Relaxed structures: Fm-3m Au(111) on Pm-3m ZrIr3(111)

4 cells of Au(111) on 1 of ZrIr3(111), with [01-1] along [10-1]; the film is strained by −4.1% and −4.1% in the plane and +5.5% along its normal. The learned potential PET-MAD placed the film on the substrate, for up to three pairs of terminations. DFT then relaxed up to 6 Å on each side of the interface, with the rest of the substrate held and the rest of the film rigid, and the same atoms of each slab alone.

The interface (Au20Ir18Zr6), relaxed in r2SCAN+rVV10:
44
Lattice="5.5759 0 0 -2.7879 4.8288 0 0 0 38.4" pbc="T T F"
Ir 0.003 1.609 7.321
Zr 2.792 1.608 7.317
Ir -1.395 4.023 7.32
Ir 1.392 4.019 7.321
Ir 1.399 0.811 9.532
Ir 4.178 0.807 9.532
Zr -0.005 3.222 9.516
Ir 2.787 3.213 9.532
Zr 0 0 11.813
Ir 2.788 0 11.813
Ir -1.394 2.414 11.813
Ir 1.394 2.414 11.813
Ir 0.004 1.608 14.093
Zr 2.793 1.607 14.073
Ir -1.391 4.022 14.096
Ir 1.398 4.021 14.093
Ir 1.393 0.796 16.365
Ir 4.197 0.796 16.365
Zr 0.007 3.214 16.381
Ir 2.794 3.223 16.365
Ir 2.798 0.02 18.601
Ir 1.422 2.397 18.6
Ir 4.168 2.394 18.6
Zr -2.778 4.823 18.572
Au 0.01 3.21 20.931
Au 1.407 0.795 21.038
Au 4.193 0.795 21.036
Au 2.8 3.208 21.037
Au 0.041 1.573 23.516
Au -1.35 3.983 23.511
Au 1.432 3.983 23.515
Au 2.83 1.569 23.561
Au -1.325 2.343 26.024
Au 1.463 2.343 26.024
Au -2.719 4.758 26.024
Au 0.069 4.758 26.024
Au 1.468 0.731 28.542
Au 4.256 0.731 28.542
Au 0.074 3.145 28.542
Au 2.862 3.145 28.542
Au 0.074 1.537 31.122
Au 2.862 1.537 31.122
Au -1.32 3.952 31.122
Au 1.468 3.952 31.122

The strained slab of Fm-3m Au(111) alone (Au20), relaxed in r2SCAN+rVV10:
20
Lattice="5.5759 0 0 -2.7879 4.8288 0 0 0 24" pbc="T T F"
Au 1.437 0.718 6.935
Au 4.225 0.718 6.935
Au 0.043 3.132 6.934
Au 2.831 3.132 6.934
Au 0.02 1.551 9.51
Au 2.808 1.551 9.506
Au -1.374 3.966 9.507
Au 1.413 3.966 9.505
Au 1.412 2.362 12.006
Au 4.199 2.362 12.006
Au 0.018 4.777 12.006
Au 2.806 4.777 12.006
Au 1.417 0.75 14.524
Au 4.205 0.75 14.524
Au 0.023 3.164 14.524
Au 2.811 3.164 14.524
Au 0.023 1.556 17.104
Au 2.811 1.556 17.104
Au -1.371 3.97 17.104
Au 1.417 3.97 17.104
